Relaxed crystal structures

Sc6SiS4 (Cmcm), relaxed in r2SCAN+rVV10:
{"group": "Cmcm", "cell": {"a": 3.694, "b": 12.009, "c": 18.341}, "sites": [["Sc", "4a", 0, 0, 0], ["Sc", "4c", 0, 0.1686, 0.25], ["Sc", "8f", 0, 0.2731, 0.5882], ["Sc", "8f", 0, 0.4501, 0.1658], ["Si", "4c", 0, 0.8311, 0.25], ["S", "8f", 0, 0.0883, 0.1252], ["S", "8f", 0, 0.361, 0.041]]}

Sc6GaS4 (Cmcm), relaxed in r2SCAN+rVV10:
{"group": "Cmcm", "cell": {"a": 3.64, "b": 12.151, "c": 18.576}, "sites": [["Sc", "4a", 0, 0, 0], ["Sc", "4c", 0, 0.1592, 0.25], ["Sc", "8f", 0, 0.274, 0.5866], ["Sc", "8f", 0, 0.4532, 0.1639], ["Ga", "4c", 0, 0.8306, 0.25], ["S", "8f", 0, 0.0885, 0.1237], ["S", "8f", 0, 0.3611, 0.0411]]}

Y6GaS4 (Cmcm), relaxed in r2SCAN+rVV10:
{"group": "Cmcm", "cell": {"a": 3.893, "b": 12.924, "c": 19.887}, "sites": [["Y", "4a", 0, 0, 0], ["Y", "4c", 0, 0.1641, 0.25], ["Y", "8f", 0, 0.2724, 0.5856], ["Y", "8f", 0, 0.4538, 0.1631], ["Ga", "4c", 0, 0.8347, 0.25], ["S", "8f", 0, 0.0904, 0.1229], ["S", "8f", 0, 0.3618, 0.0399]]}

Y6GeS4 (Cmcm), relaxed in r2SCAN+rVV10:
{"group": "Cmcm", "cell": {"a": 3.945, "b": 12.757, "c": 19.738}, "sites": [["Y", "4a", 0, 0, 0], ["Y", "4c", 0, 0.1698, 0.25], ["Y", "8f", 0, 0.2721, 0.5858], ["Y", "8f", 0, 0.4513, 0.165], ["Ge", "4c", 0, 0.8344, 0.25], ["S", "8f", 0, 0.0903, 0.1241], ["S", "8f", 0, 0.362, 0.0401]]}

La6BiS4 (Cmcm), relaxed in r2SCAN+rVV10:
{"group": "Cmcm", "cell": {"a": 4.262, "b": 13.676, "c": 21.302}, "sites": [["La", "4a", 0, 0, 0], ["La", "4c", 0, 0.1576, 0.25], ["La", "8f", 0, 0.2693, 0.586], ["La", "8f", 0, 0.4596, 0.1568], ["Bi", "4c", 0, 0.8387, 0.25], ["S", "8f", 0, 0.0947, 0.1218], ["S", "8f", 0, 0.3611, 0.0376]]}

La6BiS4 (Cmcm), no spin, relaxed in r2SCAN+rVV10:
{"group": "Cmcm", "cell": {"a": 4.275, "b": 13.682, "c": 21.298}, "sites": [["La", "4a", 0, 0, 0], ["La", "4c", 0, 0.1599, 0.25], ["La", "8f", 0, 0.2705, 0.5849], ["La", "8f", 0, 0.4612, 0.1569], ["Bi", "4c", 0, 0.842, 0.25], ["S", "8f", 0, 0.0956, 0.1217], ["S", "8f", 0, 0.3614, 0.0383]]}

Sc6GaS4 (Cmcm), relaxed in PBEsol:
{"group": "Cmcm", "cell": {"a": 3.603, "b": 12.074, "c": 18.427}, "sites": [["Sc", "4a", 0, 0, 0], ["Sc", "4c", 0, 0.1605, 0.25], ["Sc", "8f", 0, 0.2749, 0.5854], ["Sc", "8f", 0, 0.4542, 0.1626], ["Ga", "4c", 0, 0.8325, 0.25], ["S", "8f", 0, 0.0889, 0.124], ["S", "8f", 0, 0.361, 0.0412]]}

Y6GaS4 (Cmcm), relaxed in PBEsol:
{"group": "Cmcm", "cell": {"a": 3.85, "b": 12.826, "c": 19.711}, "sites": [["Y", "4a", 0, 0, 0], ["Y", "4c", 0, 0.1652, 0.25], ["Y", "8f", 0, 0.2735, 0.5845], ["Y", "8f", 0, 0.4544, 0.1621], ["Ga", "4c", 0, 0.8357, 0.25], ["S", "8f", 0, 0.0905, 0.1235], ["S", "8f", 0, 0.3619, 0.0403]]}
